Relaxed structures from a DFT study of Ta(NtBu)(NEt2)3 adsorbed on a free monolayer of MoS2, with one top S in 16 missing

They can include metastable forms and reference structures, such as a clean host or a free molecule. Learned potentials proposed many of the starting structures, and made any amorphous part.

A slab (C16H39Mo16N4S31Ta), relaxed in r2SCAN+rVV10 with the first atom held:
107
Lattice="12.6927 0 0 -6.3464 10.9922 0 0 0 27" pbc="T T F"
S 1.587 0.916 5.052
S 4.77 6.426 5.042
S 3.164 9.207 5.043
S 6.334 9.178 4.998
S 4.751 0.936 5.1
S 7.916 0.939 5.102
S 11.078 0.922 5.05
S -0.013 3.683 5.079
S 3.169 3.676 5.088
S 6.335 3.678 5.1
S 9.499 3.677 5.094
S -1.604 6.431 5.079
S 1.572 6.43 5.071
S 7.899 6.423 5.053
S -3.195 9.2 5.054
S -0.015 9.19 5.09
Mo -0.012 1.821 6.608
Mo 3.155 1.838 6.642
Mo 9.513 1.84 6.646
Mo -1.604 4.597 6.638
Mo 1.58 4.597 6.634
Mo 4.754 4.61 6.639
Mo 7.913 4.607 6.647
Mo -3.214 7.363 6.609
Mo -0.014 7.352 6.631
Mo 3.187 7.367 6.592
Mo 6.332 7.4 6.564
Mo -4.824 10.067 6.571
Mo -1.613 10.095 6.644
Mo 1.585 10.096 6.643
Mo 4.794 10.069 6.562
Mo 6.332 1.852 6.661
S 4.778 6.512 8.15
S 1.527 0.864 8.164
S 4.735 0.928 8.21
S 7.929 0.929 8.208
S 11.142 0.86 8.159
S -0.011 3.662 8.177
S 3.162 3.682 8.19
S 6.33 3.698 8.211
S 9.511 3.683 8.203
S -1.619 6.444 8.176
S 1.6 6.449 8.166
S 7.878 6.503 8.162
S -3.273 9.175 8.165
S -0.014 9.173 8.194
S 3.249 9.173 8.156
H 7.066 8.273 10.22
H 5.565 9.209 10.177
H 1.929 10.225 10.399
H 2.134 4.824 10.545
H 5.92 6.352 10.525
C 6.478 9.025 10.749
H 0.27 6.509 10.798
H -5.627 9.946 10.775
H 1.35 8.664 10.946
H 9.387 1.07 10.989
H -0.461 10.295 11.086
H 10.938 0.254 11.192
C 1.592 9.672 11.289
H 1.128 3.615 11.366
C 1.868 4.407 11.517
C 5.744 6.196 11.6
C 10.128 0.755 11.727
H -0.724 5.333 11.674
H 4.958 5.442 11.675
H 7.3 4.717 11.773
C 0.046 6.102 11.786
C 0.336 10.341 11.833
H 2.766 3.968 11.958
H 6.846 0.403 12.069
H 7.871 6.355 12.064
H 10.529 1.656 12.197
C 7.033 5.674 12.226
N 5.234 7.413 12.212
C 6.133 8.564 12.16
N 2.684 9.552 12.244
C 1.317 5.518 12.418
H -0.352 6.909 12.407
N 2.306 6.549 12.545
H 7.055 8.359 12.723
H 5.652 9.399 12.692
H -0.01 9.836 12.738
C 3.174 10.822 12.776
Ta 3.448 7.85 12.969
H 8.714 0.357 13.307
H 6.914 5.527 13.302
H 3.925 10.605 13.545
H 0.265 4.123 13.719
C 0.989 4.939 13.801
H 1.897 4.556 14.269
H 0.568 5.712 14.447
H 0.942 8.052 14.472
H 5.715 8.232 14.859
N 3.639 8.017 14.964
H 1.398 9.581 15.232
H 5.253 5.816 15.313
C 1.259 8.513 15.412
C 4.955 7.936 15.589
C 2.545 7.881 15.919
C 5.301 6.549 16.122
H 0.453 8.382 16.137
H 2.357 6.826 16.166
H 5.008 8.668 16.409
H 6.308 6.535 16.545
H 4.605 6.238 16.903
H 2.839 8.371 16.858

A slab (C16H39Mo16N4S31Ta), relaxed in r2SCAN+rVV10 with the first atom held:
107
Lattice="12.6927 0 0 -6.3464 10.9922 0 0 0 27" pbc="T T F"
S 1.587 0.916 5.052
S 6.333 9.178 5.009
S 4.756 0.935 5.101
S 7.922 0.933 5.115
S 11.079 0.915 5.066
S -0.013 3.68 5.083
S 3.17 3.679 5.09
S 6.337 3.676 5.103
S 9.501 3.671 5.099
S -1.601 6.433 5.086
S 1.577 6.434 5.085
S 4.769 6.427 5.057
S 7.9 6.425 5.056
S -3.19 9.199 5.056
S -0.006 9.188 5.101
S 3.171 9.202 5.067
Mo -0.009 1.819 6.617
Mo 3.155 1.839 6.64
Mo -1.604 4.597 6.64
Mo 1.58 4.597 6.637
Mo 4.755 4.606 6.645
Mo 7.916 4.607 6.647
Mo -3.213 7.363 6.615
Mo -0.012 7.351 6.644
Mo 3.189 7.361 6.618
Mo 6.335 7.399 6.573
Mo -4.817 10.068 6.571
Mo -1.609 10.094 6.648
Mo 4.8 10.065 6.583
Mo 9.515 1.838 6.66
Mo 6.335 1.85 6.666
Mo 1.589 10.094 6.66
S 1.537 0.86 8.166
S 4.731 0.929 8.202
S 7.93 0.929 8.224
S 11.148 0.861 8.177
S -0.012 3.665 8.175
S 3.159 3.681 8.196
S 6.336 3.698 8.211
S 9.511 3.687 8.208
S -1.62 6.442 8.184
S 1.594 6.438 8.184
S 4.788 6.499 8.167
S 7.879 6.503 8.165
S -3.269 9.18 8.168
S -0.014 9.173 8.208
S 3.251 9.171 8.178
H 6.903 9.009 9.996
H 0.418 2.237 10.395
H -0.992 10.813 10.583
H 4.647 2.588 10.732
H 5.992 7.647 10.678
H -3.612 7.848 10.705
H 6.255 1.873 10.882
C 6.439 8.618 10.905
H 0.072 0.638 11.023
H 1.066 4.314 11.045
H 10.735 1.984 11.063
H 2.758 3.859 11.245
H 5.642 9.304 11.204
C 0.158 1.686 11.313
C 5.473 2.409 11.424
H 8.159 6.512 11.417
H -1.906 9.541 11.373
C -4.114 7.503 11.611
C -1.259 10.398 11.565
H 5.885 3.373 11.729
H 0.498 9.157 11.678
C -1.191 2.195 11.812
C 1.858 4.164 11.782
H -1.19 3.274 11.98
C 7.482 8.494 12.024
N 4.305 0.372 12.325
N 1.246 1.779 12.278
H 2.05 5.126 12.262
N -4.617 9.777 12.261
C 0.014 9.939 12.267
H -3.369 7.419 12.406
H 0.734 10.752 12.385
C 4.992 1.624 12.637
H 11.217 1.702 12.744
C 1.467 3.117 12.82
Ta 2.416 0.29 12.927
H 6.362 6.997 13.144
H 4.302 2.256 13.216
H 5.84 1.435 13.311
C 6.803 7.985 13.303
H -0.214 9.536 13.257
H 0.572 3.457 13.361
H 2.252 3.053 13.584
H 6.011 8.671 13.611
H 7.535 7.917 14.111
H 6.142 10.955 14.189
N 2.429 0.27 14.945
H -0.033 1.505 15.033
H 4.491 0.582 15.084
H -2.207 9.098 15.052
C -0.034 0.421 15.167
C 3.689 0.126 15.67
H 11.821 0.15 15.812
C -5.072 10.941 15.775
C -2.275 9.672 15.979
H -5.137 9.859 15.964
H -1.309 9.628 16.486
H 3.626 0.696 16.61
H -3.012 9.19 16.623
H 1.407 0.425 16.758

A slab (C16H39Mo16N4S31Ta), relaxed in r2SCAN+rVV10 with the first atom held:
107
Lattice="12.6927 0 0 -6.3464 10.9922 0 0 0 27" pbc="T T F"
S 1.587 0.916 5.052
S 4.772 6.425 5.049
S 7.9 6.423 5.049
S 6.334 9.177 5.002
S 4.754 0.936 5.1
S 7.918 0.937 5.105
S 11.077 0.916 5.055
S -0.016 3.675 5.073
S 3.174 3.674 5.083
S 6.337 3.677 5.101
S 9.498 3.673 5.093
S -1.598 6.43 5.074
S 1.576 6.432 5.07
S -3.192 9.203 5.05
S -0.011 9.19 5.09
S 3.167 9.201 5.051
Mo -0.012 1.818 6.609
Mo 3.156 1.837 6.641
Mo 9.514 1.838 6.65
Mo -1.602 4.594 6.633
Mo 1.578 4.592 6.622
Mo 4.756 4.608 6.641
Mo 7.916 4.607 6.645
Mo -3.209 7.363 6.601
Mo -0.011 7.351 6.631
Mo 3.189 7.36 6.603
Mo 6.336 7.399 6.568
Mo -4.82 10.066 6.57
Mo -1.61 10.096 6.644
Mo 1.586 10.094 6.646
Mo 4.795 10.065 6.568
Mo 6.334 1.851 6.663
S 1.53 0.862 8.164
S 4.736 0.928 8.21
S 7.93 0.928 8.212
S 11.142 0.858 8.167
S -0.01 3.661 8.172
S 3.155 3.684 8.183
S 6.334 3.697 8.212
S 9.513 3.685 8.201
S -1.617 6.442 8.172
S 1.594 6.432 8.162
S 4.786 6.504 8.164
S 7.889 6.506 8.153
S -3.268 9.173 8.162
S -0.013 9.173 8.198
S 3.246 9.171 8.159
H 7.102 8.505 10.099
H 5.378 8.891 10.178
H 6.508 6.27 10.435
H 1.758 8.437 10.43
H 1.909 4.435 10.685
C 6.34 9.034 10.676
H 6.588 10.098 10.655
H 4.36 3.625 10.791
H 1.999 10.583 10.991
H 1.798 6.801 11.057
H -0.489 7.641 11.122
H 3.753 10.443 11.136
H 8.635 5.373 11.347
C 1.643 7.84 11.349
H 3.744 2.11 11.482
H 1.357 2.938 11.457
C 6.636 6.152 11.523
H -4.099 7.124 11.511
C 1.729 3.949 11.647
C 4.098 3.118 11.721
C 2.831 10.605 11.699
H 6.233 5.169 11.769
C 8.124 6.198 11.849
C 0.22 8.01 11.868
H 9.209 0.614 12.135
C 6.274 8.522 12.109
H -0.029 9.055 12.065
H 0.956 4.513 12.175
N 5.83 7.136 12.232
H 5 3.033 12.332
N 2.69 8.175 12.3
C 3.023 3.917 12.472
H 7.247 8.659 12.601
N 3.491 5.257 12.67
H 5.573 9.157 12.673
H 0.076 7.441 12.79
C 2.665 9.551 12.789
H 8.29 6.103 12.925
Ta 4.039 6.906 13.06
H 1.733 9.742 13.342
H 3.465 9.666 13.53
H 2.431 2.213 13.692
C 2.752 3.249 13.827
H 3.659 3.257 14.434
H 1.971 3.786 14.367
H 1.689 6.108 14.64
H 5.903 8.335 14.86
N 4.169 7.183 15.046
H 6.647 6.019 15.399
H 1.499 7.676 15.432
C 1.821 6.643 15.584
C 5.38 7.751 15.625
C 3.272 6.596 16.035
C 6.343 6.71 16.188
H 3.549 5.556 16.262
H 1.17 6.178 16.326
H 5.101 8.461 16.419
H 7.237 7.187 16.596
H 5.876 6.131 16.987
H 3.374 7.157 16.975

A slab (C16H39Mo16N4S31Ta), relaxed in r2SCAN+rVV10 with the first atom held:
107
Lattice="12.6927 0 0 -6.3464 10.9922 0 0 0 27" pbc="T T F"
S 1.587 0.916 5.052
S 6.333 9.177 5.002
S 4.752 0.938 5.1
S 7.918 0.935 5.106
S 11.077 0.915 5.058
S -0.017 3.678 5.077
S 3.169 3.675 5.091
S 6.333 3.678 5.103
S 9.497 3.674 5.094
S -1.604 6.433 5.081
S 1.573 6.433 5.079
S 4.764 6.421 5.052
S 7.898 6.424 5.052
S -3.193 9.2 5.051
S -0.009 9.188 5.094
S 3.166 9.199 5.057
Mo -0.013 1.817 6.611
Mo 3.154 1.838 6.645
Mo -1.607 4.596 6.636
Mo 1.575 4.596 6.631
Mo 4.751 4.607 6.647
Mo 7.914 4.607 6.646
Mo -3.216 7.364 6.61
Mo -0.015 7.352 6.639
Mo 3.185 7.36 6.612
Mo 6.327 7.398 6.565
Mo -4.819 10.067 6.57
Mo -1.608 10.096 6.642
Mo 4.794 10.059 6.572
Mo 6.334 1.85 6.662
Mo 9.512 1.839 6.65
Mo 1.587 10.094 6.651
S 1.531 0.856 8.166
S 4.738 0.927 8.207
S 7.931 0.928 8.216
S 11.139 0.858 8.166
S -0.014 3.662 8.168
S 3.148 3.683 8.196
S 6.335 3.695 8.21
S 9.511 3.685 8.203
S -1.624 6.444 8.18
S 1.59 6.438 8.177
S 4.785 6.504 8.166
S 7.875 6.505 8.16
S -3.264 9.185 8.16
S -0.015 9.175 8.203
S 3.247 9.171 8.17
H 7.026 8.961 9.637
H 6.303 10.365 10.409
H -3.905 7.882 10.52
H -0.383 2.12 10.561
C 6.763 9.393 10.615
H 4.685 3.274 10.671
H 4.825 8.422 10.688
H 3.335 1.214 10.854
H 1.315 2.095 10.958
H 0.55 4.391 11.117
H -1.998 9.365 11.195
C 5.733 8.49 11.293
H 10.236 1.899 11.376
C 0.32 2.26 11.396
H 6.116 7.477 11.434
N -4.71 9.604 11.385
H 4.933 0.954 11.492
C -3.905 8.392 11.495
H 10.428 0.151 11.561
C 4.257 2.997 11.636
C 3.995 1.496 11.687
H 3.333 3.561 11.778
C 0.24 3.696 11.9
H -1.891 7.759 11.943
C -2.473 8.682 11.906
C 10.316 1.091 12.107
H -0.777 3.962 12.193
H -4.35 7.683 12.208
H 5.465 8.893 12.274
N 0.094 1.243 12.419
H 4.965 3.304 12.407
H 9.376 1.055 12.661
Ta 1.646 0.073 12.804
H 0.894 3.831 12.765
N 3.391 1.029 12.931
H -2.433 9.145 12.896
C 11.482 1.301 13.07
H 6.206 1.103 13.341
H 11.355 2.259 13.592
H 11.472 0.524 13.835
H -0.829 10.591 13.963
C 5.571 0.678 14.121
C 4.178 1.298 14.132
H 4.27 2.381 14.29
H 6.941 7.769 14.407
N -4.973 10.325 14.398
H -4.024 7.843 14.791
H 3.612 0.908 14.977
H 6.064 0.859 15.079
C 7.666 8.031 15.181
H 5.358 9.487 15.368
C -5.176 9.51 15.561
H 7.502 7.384 16.047
C 6.108 9.759 16.113
H -3.126 9.708 16.236
H 5.981 10.815 16.36
C -4.134 9.874 16.625
H -4.228 10.925 16.903
H 5.933 9.166 17.014
H -4.264 9.264 17.521

The free adsorbate (C16H39N4Ta), relaxed in r2SCAN+rVV10:
60
C16H39N4Ta
Ta 0.069 0.115 0.065
C -2.46 -2.809 -0.936
C -0.994 -2.862 -0.489
C -0.886 -3.621 0.84
C -0.159 -3.581 -1.557
N -0.497 -1.528 -0.319
H -3.063 -2.284 -0.193
H -2.865 -3.816 -1.062
H -2.548 -2.278 -1.885
H -1.225 -4.655 0.729
H -1.495 -3.136 1.604
H 0.15 -3.628 1.182
H 0.881 -3.658 -1.235
H -0.187 -3.022 -2.494
H -0.54 -4.589 -1.737
C 4.171 -0.647 -0.769
C 2.753 -0.656 -1.329
N 1.879 0.342 -0.725
C 2.31 1.727 -0.886
C 2.436 2.182 -2.336
H 4.156 -0.752 0.318
H 4.703 0.274 -1.013
H 4.744 -1.476 -1.187
H 2.295 -1.629 -1.152
H 2.794 -0.526 -2.42
H 3.257 1.902 -0.357
H 1.577 2.374 -0.383
H 3.24 1.656 -2.852
H 2.656 3.25 -2.383
H 1.504 1.993 -2.872
C -1.032 3.856 -1.214
C -1.276 2.755 -0.186
N -1.239 1.4 -0.731
C -2.293 1.091 -1.691
C -3.692 1.051 -1.084
H -0.99 4.83 -0.723
H -1.829 3.897 -1.957
H -0.09 3.692 -1.741
H -2.231 2.94 0.327
H -0.515 2.826 0.601
H -2.275 1.811 -2.52
H -2.062 0.117 -2.124
H -3.999 2.024 -0.696
H -4.424 0.752 -1.838
H -3.727 0.33 -0.265
C -2.154 -0.284 2.595
C -0.704 -0.239 3.049
N 0.16 0.385 2.053
C 1.331 1.033 2.63
C 2.338 0.061 3.237
H -2.781 -0.768 3.347
H -2.247 -0.848 1.663
H -2.533 0.725 2.417
H -0.366 -1.256 3.293
H -0.638 0.342 3.98
H 1.834 1.621 1.855
H 1.005 1.752 3.399
H 3.209 0.593 3.627
H 1.896 -0.505 4.058
H 2.675 -0.649 2.478
